Relaxed structures from a DFT study of the aqueous equilibrium [Sc(H2O)7]³⁺ + C2O4²⁻ ⇌ [Sc(C2O4)(H2O)5]⁺ + 2 H2O; ligand, in any protonation state: oxalate

They can include metastable forms and fragments. Learned potentials proposed many of the starting structures.

A dissolved species (2 C, 10 H, 9 O and 1 Sc atoms, charge +1, singlet), relaxed in B3LYP-D4 in a continuum of water:
22
pbc="F F F"
Sc -0.019 -0.048 0.079
O 1.555 0.433 -1.243
C 1.299 0.763 -2.46
O 2.125 1.048 -3.324
C -0.231 0.777 -2.769
O -0.945 0.438 -1.755
O -0.651 1.086 -3.882
O 1.185 -1.875 0.146
O 1.382 1.158 1.281
O -1.659 -1.514 -0.132
O -0.45 -0.785 2.177
O -1.38 1.551 0.706
H 1.064 -2.559 0.825
H 2.133 -1.841 -0.058
H 1.426 1.161 2.25
H 2.28 1.315 0.949
H -2.067 -1.941 0.638
H -2.363 -1.349 -0.779
H 0.278 -0.855 2.815
H -1.194 -0.394 2.662
H -2.217 1.685 0.233
H -1.55 1.748 1.641

A dissolved species (2 C, 12 H, 10 O and 1 Sc atoms, charge +1, singlet), relaxed in B3LYP-D4 in a continuum of water:
25
pbc="F F F"
Sc 0.03 0.084 0.109
O -0.038 0.554 -1.96
C -0.904 -0.003 -2.726
O -1.017 0.169 -3.939
C -1.862 -0.973 -1.962
O -1.596 -1.057 -0.711
O -2.761 -1.567 -2.558
O 0.199 2.369 -0.054
O 2.265 0.413 -0.166
O 1.045 -1.826 -0.631
O -0.53 -1.471 1.694
O 0.891 0.801 2.108
O -1.798 0.997 1.022
H 0.738 2.799 0.629
H 0.548 2.674 -0.907
H 2.601 1.307 0.007
H 2.626 0.161 -1.031
H 1.831 -2.133 -0.15
H 0.452 -2.592 -0.68
H -0.943 -2.265 1.319
H 0.185 -1.792 2.267
H 1.789 0.517 2.342
H 0.354 0.657 2.904
H -2.397 0.394 1.492
H -1.708 1.785 1.581

A dissolved species (2 C, 8 H, 8 O and 1 Sc atoms, charge +1, singlet), relaxed in B3LYP-D4 in a continuum of water:
19
pbc="F F F"
Sc -0.25 -0.042 0.037
O 3.748 0.798 0.36
C 2.606 0.502 0.036
O 1.569 0.499 0.811
C 2.265 0.072 -1.433
O 1.015 -0.209 -1.594
O 3.136 0.028 -2.293
O 0.009 -2.078 0.7
O -1.834 -0.675 -1.272
O -0.76 2.024 -0.334
O -1.503 0.165 1.793
H -1.844 1.007 2.137
H -0.309 2.747 0.133
H 0.637 -2.307 1.405
H -1.74 -0.879 -2.217
H -0.728 -2.708 0.762
H -2.772 -0.771 -1.041
H -1.573 -0.491 2.506
H -1.671 2.318 -0.497

A dissolved species (2 C, 10 H, 9 O and 1 Sc atoms, charge +1, singlet), relaxed in B3LYP-D4 in a continuum of water:
22
pbc="F F F"
Sc 0.027 0.101 0.014
O -1.706 -1.076 -0.259
C -1.688 -2.331 0.022
O -2.622 -3.117 -0.107
C -0.305 -2.803 0.573
O 0.562 -1.853 0.613
O -0.123 -3.968 0.915
O 0.394 0.464 2.128
O -0.195 0.297 -2.151
O 0.807 2.228 -0.137
O -1.691 1.451 0.399
O 2.144 -0.16 -0.549
H 0.418 1.356 2.51
H 1.034 -0.075 2.62
H -1.083 0.318 -2.543
H 0.353 0.915 -2.662
H 1.688 2.431 0.219
H 0.768 2.659 -1.006
H -1.625 2.408 0.255
H -2.575 1.174 0.108
H 2.8 0.538 -0.698
H 2.618 -0.957 -0.263

A dissolved species with 12 outer waters (2 C, 34 H, 21 O and 1 Sc atoms, charge +1, singlet), relaxed in B3LYP-D4 in a continuum of water:
58
pbc="F F F"
Sc 0.525 -0.147 0.18
O -1.138 -1.405 0.8
C -0.913 -2.542 1.326
O -1.76 -3.387 1.652
C 0.601 -2.831 1.539
O 1.351 -1.89 1.125
O 0.981 -3.892 2.053
O 1.332 0.781 1.926
O -0.152 -0.785 -1.747
O 1.154 1.844 -0.807
O -1.154 1.188 0.462
O 2.505 -0.569 -0.753
H 1.111 1.7 2.238
H 2.246 0.55 2.253
H -1.118 -0.687 -1.96
H 0.356 -0.605 -2.584
H 2.094 2.059 -0.707
H 0.932 2.012 -1.765
H -1.067 2.165 0.435
H -1.991 0.972 0.959
H 2.931 0.027 -1.386
H 3.226 -1.016 -0.235
O -0.444 3.839 0.326
H 0.246 3.448 -0.249
H -0.82 4.589 -0.158
O 3.716 -4.117 1.744
H 2.742 -4.056 1.912
H 4.113 -4.285 2.613
O 1.108 -0.166 -4.029
H 2.072 -0.257 -3.978
H 0.931 0.798 -3.921
O -2.746 -0.376 -2.319
H -3.413 -0.573 -1.609
H -3.075 -0.81 -3.12
O 3.775 0.084 2.741
H 4.4 0.825 2.732
H 4.098 -0.536 2.042
O 0.64 3.234 2.781
H 1.395 3.797 3.009
H 0.251 3.636 1.972
O -2.232 2.324 -2.552
H -2.458 1.365 -2.473
H -2.173 2.634 -1.634
O -3.45 0.661 1.71
H -3.961 1.47 1.864
H -3.937 0.176 0.998
O 0.347 2.349 -3.308
H 0.583 3.205 -3.697
H -0.629 2.387 -3.108
O -4.527 -0.809 -0.327
H -5.447 -0.649 -0.585
H -4.503 -1.735 0.045
O 4.425 -1.701 0.754
H 4.205 -2.608 1.104
H 5.329 -1.754 0.409
O -4.314 -3.266 0.724
H -3.395 -3.284 1.098
H -4.9 -3.383 1.487

A dissolved species with 12 outer waters (2 C, 36 H, 22 O and 1 Sc atoms, charge +1, singlet), relaxed in B3LYP-D4 in a continuum of water:
61
pbc="F F F"
Sc -0.461 0.361 0.13
O -0.748 1.131 -1.89
C -1.575 0.566 -2.68
O -1.699 0.795 -3.889
C -2.45 -0.509 -1.975
O -2.164 -0.668 -0.747
O -3.317 -1.126 -2.614
O -0.446 2.627 0.289
O 1.703 0.953 -0.366
O 0.546 -1.307 -1.106
O -0.716 -1.647 1.328
O 0.652 0.594 2.128
O -2.157 0.962 1.407
H 0.046 2.999 1.057
H -0.084 3.081 -0.506
H 1.948 1.843 -0.072
H 1.905 0.904 -1.336
H 1.436 -1.548 -0.749
H 0.026 -2.143 -1.11
H -0.907 -2.394 0.709
H 0.135 -1.886 1.762
H 1.294 -0.145 2.236
H 0.073 0.515 2.929
H -2.573 0.245 1.934
H -2.005 1.703 2.049
O 3.12 -1.493 -0.098
H 2.965 -0.533 -0.014
H 3.638 -1.586 -0.935
O 0.968 3.302 2.538
H 1.798 3.798 2.486
H 1.204 2.35 2.522
O -0.9 0.371 4.386
H -1.606 -0.271 4.138
H -0.505 0.046 5.208
O 0.425 3.57 -2.172
H 0.094 2.661 -2.351
H 1.388 3.506 -2.263
O -2.719 -1.174 3.072
H -2.048 -1.596 2.483
H -3.417 -1.827 3.226
O 1.85 -1.876 2.288
H 2.458 -1.973 1.524
H 2.278 -2.3 3.046
O 4.224 -1.477 -2.619
H 5.076 -1.023 -2.711
H 3.547 -0.815 -2.892
O -1.728 2.81 3.385
H -1.474 2.053 3.956
H -0.872 3.229 3.174
O 2.067 0.213 -2.957
H 1.654 0.735 -3.689
H 1.381 -0.424 -2.675
O -0.994 -3.529 -0.622
H -0.615 -4.414 -0.522
H -1.912 -3.652 -0.984
O 0.744 1.621 -4.917
H -0.17 1.424 -4.6
H 0.855 2.572 -4.767
O -3.499 -3.685 -1.646
H -4.169 -3.762 -0.949
H -3.566 -2.752 -1.967
